Relaxed crystal structures

Ag2HfTeO6 (P-31c), relaxed in r2SCAN:
{"group": "P-31c", "cell": {"a": 5.447, "c": 10.768}, "sites": [["Te", "2a", 0, 0, 0.25], ["Hf", "2c", "1/3", "2/3", 0.25], ["Ag", "4f", "1/3", "2/3", 0.548], ["O", "12i", 0.2717, 0.3137, 0.3518]]}

Na2HfTeO6 (P-31c), relaxed in r2SCAN:
{"group": "P-31c", "cell": {"a": 5.394, "c": 10.791}, "sites": [["Te", "2a", 0, 0, 0.25], ["Hf", "2c", "1/3", "2/3", 0.25], ["Na", "4f", "1/3", "2/3", 0.5537], ["O", "12i", 0.2736, 0.3144, 0.3526]]}

Ag2HfTeO6 (P-31c), relaxed in r2SCAN:
{"group": "P-31c", "cell": {"a": 5.449, "c": 11.003}, "sites": [["Hf", "2a", 0, 0, 0.25], ["Te", "2c", "1/3", "2/3", 0.25], ["Ag", "4f", "1/3", "2/3", 0.5488], ["O", "12i", 0.2889, 0.3551, 0.3505]]}

Na2HfTeO6 (P-31c), relaxed in r2SCAN:
{"group": "P-31c", "cell": {"a": 5.414, "c": 10.552}, "sites": [["Hf", "2a", 0, 0, 0.25], ["Te", "2c", "1/3", "2/3", 0.25], ["Na", "4f", "1/3", "2/3", 0.546], ["O", "12i", 0.2924, 0.3565, 0.3554]]}

Na5CuHf3Te3O18 (P-1), relaxed in r2SCAN:
{"group": "P-1", "cell": {"a": 9.377, "b": 9.368, "c": 10.54, "alpha": 89.97, "beta": 89.7, "gamma": 120.05}, "sites": [["Hf", "2i", -0.003, -0.0015, 0.2488], ["Hf", "2i", 0.3319, 0.6655, 0.2498], ["Hf", "2i", 0.6649, 0.3324, 0.2518], ["Te", "2i", 0.3339, 0.3343, 0.2486], ["Te", "2i", 0.6641, -0.0037, 0.254], ["Te", "2i", -0.0038, 0.6659, 0.248], ["Cu", "2i", 0.3323, -0.001, 0.3773], ["Na", "2i", 0.6654, 0.6732, 0.4573], ["Na", "2i", -0.0091, 0.3243, 0.4569], ["Na", "2i", 0.3341, 0.0008, 0.0435], ["Na", "2i", 0.666, 0.6662, 0.0473], ["Na", "2i", -0.001, 0.3323, 0.0486], ["O", "2i", 0.2206, 0.1342, 0.3535], ["O", "2i", 0.5467, 0.7988, 0.3528], ["O", "2i", 0.8825, 0.4732, 0.3556], ["O", "2i", 0.8596, 0.0759, 0.3547], ["O", "2i", 0.1943, 0.7521, 0.3536], ["O", "2i", 0.5262, 0.4137, 0.3542], ["O", "2i", 0.9186, 0.7813, 0.3536], ["O", "2i", 0.2517, 0.4458, 0.3545], ["O", "2i", 0.5756, 0.1097, 0.3546], ["O", "2i", 0.7824, 0.923, 0.1449], ["O", "2i", 0.1158, 0.5903, 0.1454], ["O", "2i", 0.4526, 0.2604, 0.1425], ["O", "2i", 0.1402, 0.2152, 0.1452], ["O", "2i", 0.4733, 0.882, 0.1444], ["O", "2i", 0.8047, 0.5468, 0.1431], ["O", "2i", 0.0718, 0.858, 0.1408], ["O", "2i", 0.4069, 0.5265, 0.1425], ["O", "2i", 0.7428, 0.1926, 0.1496]]}

Hf7SnV8W4O48 (P1), relaxed in r2SCAN:
{"group": "P1", "cell": {"a": 9.603, "b": 12.97, "c": 9.451, "alpha": 90.04, "beta": 90.07, "gamma": 89.96}, "sites": [["Sn", "1a", 0.4612, 0.1211, 0.76], ["Hf", "1a", 0.46, 0.3742, 0.2641], ["Hf", "1a", 0.0402, 0.624, 0.2628], ["Hf", "1a", 0.9593, 0.1257, 0.2357], ["Hf", "1a", 0.5396, 0.878, 0.237], ["Hf", "1a", 0.5406, 0.6231, 0.737], ["Hf", "1a", 0.9599, 0.3746, 0.7385], ["Hf", "1a", 0.0412, 0.8755, 0.763], ["W", "1a", 0.2513, 0.004, 0.471], ["W", "1a", 0.7508, 0.4974, 0.0322], ["W", "1a", 0.7495, 0.001, 0.532], ["W", "1a", 0.2493, 0.5017, 0.9694], ["V", "1a", 0.1129, 0.3566, 0.3885], ["V", "1a", 0.3879, 0.6444, 0.3888], ["V", "1a", 0.6133, 0.1437, 0.1061], ["V", "1a", 0.8869, 0.8567, 0.1113], ["V", "1a", 0.8873, 0.6428, 0.612], ["V", "1a", 0.6105, 0.3523, 0.614], ["V", "1a", 0.3889, 0.8572, 0.8867], ["V", "1a", 0.1192, 0.1435, 0.8904], ["O", "1a", 0.0841, 0.1437, 0.0679], ["O", "1a", 0.4167, 0.8671, 0.0648], ["O", "1a", 0.5797, 0.3505, 0.4356], ["O", "1a", 0.9167, 0.6353, 0.4338], ["O", "1a", 0.9196, 0.8573, 0.9335], ["O", "1a", 0.5893, 0.1326, 0.9281], ["O", "1a", 0.4193, 0.6456, 0.5668], ["O", "1a", 0.082, 0.3642, 0.5664], ["O", "1a", 0.1301, 0.068, 0.3608], ["O", "1a", 0.3741, 0.9372, 0.3655], ["O", "1a", 0.6311, 0.4343, 0.1451], ["O", "1a", 0.8748, 0.5655, 0.1351], ["O", "1a", 0.8709, 0.9366, 0.6423], ["O", "1a", 0.6258, 0.0692, 0.6358], ["O", "1a", 0.3699, 0.565, 0.8573], ["O", "1a", 0.125, 0.4345, 0.8659], ["O", "1a", 0.0057, 0.2662, 0.3169], ["O", "1a", 0.4887, 0.7354, 0.3087], ["O", "1a", 0.5071, 0.2363, 0.1746], ["O", "1a", 0.9891, 0.7664, 0.1906], ["O", "1a", 0.9927, 0.7351, 0.6826], ["O", "1a", 0.5057, 0.2649, 0.6954], ["O", "1a", 0.4942, 0.7639, 0.8201], ["O", "1a", 0.017, 0.2337, 0.8095], ["O", "1a", 0.339, 0.4132, 0.0792], ["O", "1a", 0.1639, 0.5945, 0.0764], ["O", "1a", 0.8393, 0.0893, 0.4227], ["O", "1a", 0.6636, 0.9092, 0.424], ["O", "1a", 0.6604, 0.5859, 0.9226], ["O", "1a", 0.8365, 0.4049, 0.925], ["O", "1a", 0.1615, 0.9134, 0.5771], ["O", "1a", 0.3375, 0.0966, 0.5795], ["O", "1a", 0.0802, 0.4712, 0.3103], ["O", "1a", 0.4251, 0.5267, 0.3216], ["O", "1a", 0.5781, 0.0306, 0.1879], ["O", "1a", 0.9236, 0.9732, 0.1819], ["O", "1a", 0.9212, 0.5283, 0.6899], ["O", "1a", 0.5756, 0.4712, 0.6789], ["O", "1a", 0.4238, 0.9703, 0.804], ["O", "1a", 0.0821, 0.0269, 0.8206], ["O", "1a", 0.2833, 0.3249, 0.3579], ["O", "1a", 0.2159, 0.6714, 0.3599], ["O", "1a", 0.784, 0.1741, 0.1398], ["O", "1a", 0.7149, 0.8296, 0.1404], ["O", "1a", 0.7167, 0.6731, 0.6427], ["O", "1a", 0.7825, 0.3255, 0.6443], ["O", "1a", 0.2186, 0.8259, 0.856], ["O", "1a", 0.2914, 0.1702, 0.8654]]}

RhHf7V7W5O48 (P1), relaxed in r2SCAN:
{"group": "P1", "cell": {"a": 9.578, "b": 12.989, "c": 9.458, "alpha": 89.75, "beta": 90, "gamma": 89.95}, "sites": [["Rh", "1a", 0.4628, 0.116, 0.7468], ["Hf", "1a", 0.4572, 0.3789, 0.2723], ["Hf", "1a", 0.0381, 0.6251, 0.2646], ["Hf", "1a", 0.9737, 0.1232, 0.2339], ["Hf", "1a", 0.5397, 0.8699, 0.2371], ["Hf", "1a", 0.5381, 0.6205, 0.7405], ["Hf", "1a", 0.9577, 0.3714, 0.7415], ["Hf", "1a", 0.0407, 0.876, 0.7595], ["W", "1a", 0.2547, -0.0003, 0.471], ["W", "1a", 0.7496, 0.4982, 0.0353], ["W", "1a", 0.7509, 0.0047, 0.5253], ["W", "1a", 0.2468, 0.5002, 0.9732], ["W", "1a", 0.6165, 0.1457, 0.0945], ["V", "1a", 0.1103, 0.3557, 0.3881], ["V", "1a", 0.3833, 0.6442, 0.3949], ["V", "1a", 0.8881, 0.857, 0.1096], ["V", "1a", 0.8857, 0.6412, 0.6137], ["V", "1a", 0.605, 0.3492, 0.619], ["V", "1a", 0.3915, 0.8585, 0.8843], ["V", "1a", 0.1305, 0.1401, 0.8866], ["O", "1a", 0.0984, 0.1342, 0.0673], ["O", "1a", 0.4207, 0.8617, 0.0648], ["O", "1a", 0.5808, 0.3527, 0.4366], ["O", "1a", 0.9162, 0.6388, 0.4352], ["O", "1a", 0.9183, 0.8623, 0.9318], ["O", "1a", 0.5866, 0.1407, 0.9113], ["O", "1a", 0.4108, 0.6407, 0.5719], ["O", "1a", 0.0723, 0.357, 0.5641], ["O", "1a", 0.1312, 0.068, 0.365], ["O", "1a", 0.3767, 0.9365, 0.3597], ["O", "1a", 0.6259, 0.4343, 0.1441], ["O", "1a", 0.8704, 0.5654, 0.1425], ["O", "1a", 0.8766, 0.9395, 0.6319], ["O", "1a", 0.6287, 0.0693, 0.6319], ["O", "1a", 0.3711, 0.5659, 0.8679], ["O", "1a", 0.1252, 0.4363, 0.8636], ["O", "1a", 0.0072, 0.2681, 0.3048], ["O", "1a", 0.4923, 0.7321, 0.318], ["O", "1a", 0.5067, 0.2384, 0.1761], ["O", "1a", 0.9929, 0.767, 0.1857], ["O", "1a", 0.9875, 0.7339, 0.6883], ["O", "1a", 0.4985, 0.2601, 0.687], ["O", "1a", 0.4933, 0.7637, 0.8128], ["O", "1a", 0.0266, 0.2357, 0.8166], ["O", "1a", 0.3332, 0.41, 0.0841], ["O", "1a", 0.1591, 0.5919, 0.0796], ["O", "1a", 0.8353, 0.0952, 0.412], ["O", "1a", 0.6632, 0.9135, 0.4172], ["O", "1a", 0.663, 0.5878, 0.9241], ["O", "1a", 0.8382, 0.4061, 0.9307], ["O", "1a", 0.1667, 0.9061, 0.5738], ["O", "1a", 0.341, 0.089, 0.5803], ["O", "1a", 0.0814, 0.4733, 0.3171], ["O", "1a", 0.4178, 0.5273, 0.3239], ["O", "1a", 0.5794, 0.0257, 0.1738], ["O", "1a", 0.9205, 0.9734, 0.1824], ["O", "1a", 0.9214, 0.5255, 0.6873], ["O", "1a", 0.5669, 0.4674, 0.6879], ["O", "1a", 0.4306, 0.9718, 0.81], ["O", "1a", 0.0849, 0.0278, 0.8098], ["O", "1a", 0.2827, 0.3242, 0.3637], ["O", "1a", 0.2139, 0.6754, 0.3616], ["O", "1a", 0.7962, 0.1751, 0.1241], ["O", "1a", 0.7169, 0.826, 0.1399], ["O", "1a", 0.7133, 0.6681, 0.6411], ["O", "1a", 0.777, 0.3216, 0.6568], ["O", "1a", 0.2186, 0.8304, 0.8541], ["O", "1a", 0.3014, 0.1631, 0.8582]]}

PtHf7V8W4O48 (P1), relaxed in r2SCAN:
{"group": "P1", "cell": {"a": 9.458, "b": 13.149, "c": 9.386, "alpha": 90.28, "beta": 90.14, "gamma": 89.82}, "sites": [["Pt", "1a", 0.4716, 0.1084, 0.7475], ["Hf", "1a", 0.4716, 0.3933, 0.2413], ["Hf", "1a", 0.0378, 0.6275, 0.2467], ["Hf", "1a", 0.971, 0.1067, 0.2655], ["Hf", "1a", 0.5332, 0.8763, 0.255], ["Hf", "1a", 0.5374, 0.6261, 0.7555], ["Hf", "1a", 0.9702, 0.392, 0.7617], ["Hf", "1a", 0.033, 0.8726, 0.745], ["V", "1a", 0.2583, 0.0019, 0.4841], ["V", "1a", 0.7571, 0.5025, 0.0267], ["V", "1a", 0.7472, -0.0024, 0.531], ["V", "1a", 0.2551, 0.5085, 0.9762], ["V", "1a", 0.3833, 0.6452, 0.4006], ["V", "1a", 0.8841, 0.857, 0.1019], ["V", "1a", 0.8835, 0.642, 0.5985], ["V", "1a", 0.3881, 0.8616, 0.8939], ["W", "1a", 0.1201, 0.3543, 0.3941], ["W", "1a", 0.6228, 0.1444, 0.0961], ["W", "1a", 0.6161, 0.3466, 0.6104], ["W", "1a", 0.1306, 0.1428, 0.9002], ["O", "1a", 0.1012, 0.1446, 0.086], ["O", "1a", 0.4107, 0.8731, 0.0735], ["O", "1a", 0.5908, 0.3467, 0.4228], ["O", "1a", 0.9055, 0.6379, 0.4193], ["O", "1a", 0.9113, 0.8546, 0.9234], ["O", "1a", 0.6092, 0.1301, 0.907], ["O", "1a", 0.414, 0.6467, 0.5782], ["O", "1a", 0.0998, 0.3597, 0.5819], ["O", "1a", 0.1426, 0.0657, 0.3744], ["O", "1a", 0.3783, 0.9398, 0.3825], ["O", "1a", 0.6419, 0.4465, 0.1432], ["O", "1a", 0.8851, 0.5628, 0.1193], ["O", "1a", 0.8661, 0.9379, 0.638], ["O", "1a", 0.6264, 0.0661, 0.6254], ["O", "1a", 0.3734, 0.5634, 0.8672], ["O", "1a", 0.1281, 0.4486, 0.8759], ["O", "1a", 0.0051, 0.2601, 0.3236], ["O", "1a", 0.4839, 0.7352, 0.3167], ["O", "1a", 0.5153, 0.246, 0.1587], ["O", "1a", 0.9885, 0.7674, 0.1813], ["O", "1a", 0.9919, 0.7331, 0.6709], ["O", "1a", 0.5057, 0.2525, 0.6894], ["O", "1a", 0.4924, 0.7637, 0.8324], ["O", "1a", 0.0321, 0.2435, 0.8215], ["O", "1a", 0.3371, 0.4182, 0.0792], ["O", "1a", 0.1807, 0.5963, 0.0846], ["O", "1a", 0.8351, 0.0828, 0.4234], ["O", "1a", 0.6682, 0.9113, 0.4233], ["O", "1a", 0.6714, 0.5859, 0.9208], ["O", "1a", 0.8289, 0.4086, 0.9207], ["O", "1a", 0.1671, 0.9171, 0.5822], ["O", "1a", 0.3343, 0.0927, 0.5935], ["O", "1a", 0.0757, 0.4726, 0.3192], ["O", "1a", 0.4256, 0.5261, 0.3378], ["O", "1a", 0.571, 0.0325, 0.183], ["O", "1a", 0.9323, 0.9738, 0.1667], ["O", "1a", 0.9249, 0.5251, 0.6674], ["O", "1a", 0.5703, 0.4675, 0.6781], ["O", "1a", 0.4379, 0.9699, 0.8086], ["O", "1a", 0.0715, 0.0275, 0.828], ["O", "1a", 0.2987, 0.3247, 0.3537], ["O", "1a", 0.2092, 0.6673, 0.3702], ["O", "1a", 0.8023, 0.1694, 0.1373], ["O", "1a", 0.7108, 0.8373, 0.1397], ["O", "1a", 0.7123, 0.6667, 0.6382], ["O", "1a", 0.798, 0.3232, 0.6436], ["O", "1a", 0.2153, 0.8376, 0.858], ["O", "1a", 0.3173, 0.1578, 0.8746]]}

PtHf7V8W4O48 (P1), relaxed in r2SCAN:
{"group": "P1", "cell": {"a": 9.567, "b": 12.916, "c": 9.421, "alpha": 89.93, "beta": 90.17, "gamma": 89.71}, "sites": [["Pt", "1a", 0.4621, 0.1194, 0.7557], ["Hf", "1a", 0.4607, 0.3724, 0.2664], ["Hf", "1a", 0.0419, 0.6255, 0.2628], ["Hf", "1a", 0.9592, 0.1273, 0.2324], ["Hf", "1a", 0.5391, 0.8793, 0.2362], ["Hf", "1a", 0.5408, 0.6223, 0.7384], ["Hf", "1a", 0.9591, 0.3711, 0.7393], ["Hf", "1a", 0.0404, 0.8755, 0.7604], ["W", "1a", 0.2517, 0.0074, 0.4741], ["W", "1a", 0.7521, 0.4963, 0.0344], ["W", "1a", 0.7484, 0.0076, 0.5311], ["W", "1a", 0.2491, 0.5011, 0.9694], ["V", "1a", 0.1127, 0.3555, 0.3865], ["V", "1a", 0.3892, 0.6447, 0.3894], ["V", "1a", 0.6128, 0.1444, 0.0943], ["V", "1a", 0.8865, 0.8586, 0.1108], ["V", "1a", 0.8868, 0.6418, 0.6113], ["V", "1a", 0.6067, 0.3478, 0.6201], ["V", "1a", 0.3906, 0.8593, 0.8854], ["V", "1a", 0.1311, 0.1407, 0.8913], ["O", "1a", 0.0917, 0.1371, 0.0686], ["O", "1a", 0.4144, 0.8654, 0.065], ["O", "1a", 0.5776, 0.3453, 0.4397], ["O", "1a", 0.9168, 0.6388, 0.4328], ["O", "1a", 0.9186, 0.8648, 0.9322], ["O", "1a", 0.5905, 0.1378, 0.9143], ["O", "1a", 0.4178, 0.6442, 0.5681], ["O", "1a", 0.077, 0.3577, 0.564], ["O", "1a", 0.1286, 0.0735, 0.3662], ["O", "1a", 0.3762, 0.9433, 0.366], ["O", "1a", 0.6315, 0.4336, 0.1474], ["O", "1a", 0.8761, 0.564, 0.1382], ["O", "1a", 0.8725, 0.9415, 0.639], ["O", "1a", 0.6238, 0.0751, 0.6356], ["O", "1a", 0.3715, 0.5651, 0.8598], ["O", "1a", 0.1249, 0.4358, 0.8629], ["O", "1a", 0.003, 0.271, 0.305], ["O", "1a", 0.4916, 0.7365, 0.3119], ["O", "1a", 0.5089, 0.2363, 0.1696], ["O", "1a", 0.9913, 0.767, 0.1849], ["O", "1a", 0.9916, 0.7336, 0.6862], ["O", "1a", 0.4952, 0.2645, 0.702], ["O", "1a", 0.4963, 0.765, 0.8185], ["O", "1a", 0.0291, 0.2338, 0.8132], ["O", "1a", 0.3369, 0.4114, 0.0808], ["O", "1a", 0.1632, 0.5948, 0.0758], ["O", "1a", 0.8363, 0.0973, 0.421], ["O", "1a", 0.6634, 0.916, 0.4215], ["O", "1a", 0.6629, 0.586, 0.9237], ["O", "1a", 0.8385, 0.4031, 0.9276], ["O", "1a", 0.1629, 0.9124, 0.5742], ["O", "1a", 0.3343, 0.0993, 0.5882], ["O", "1a", 0.0859, 0.4738, 0.3151], ["O", "1a", 0.4255, 0.5262, 0.3217], ["O", "1a", 0.576, 0.03, 0.173], ["O", "1a", 0.9222, 0.973, 0.1888], ["O", "1a", 0.9195, 0.5249, 0.6851], ["O", "1a", 0.575, 0.4689, 0.6819], ["O", "1a", 0.4282, 0.9736, 0.8062], ["O", "1a", 0.0914, 0.0273, 0.8146], ["O", "1a", 0.2833, 0.3212, 0.3583], ["O", "1a", 0.2176, 0.6746, 0.3592], ["O", "1a", 0.7855, 0.172, 0.1281], ["O", "1a", 0.7149, 0.8291, 0.1402], ["O", "1a", 0.7158, 0.6724, 0.6408], ["O", "1a", 0.7786, 0.3182, 0.6526], ["O", "1a", 0.22, 0.8277, 0.8525], ["O", "1a", 0.3064, 0.1663, 0.8726]]}
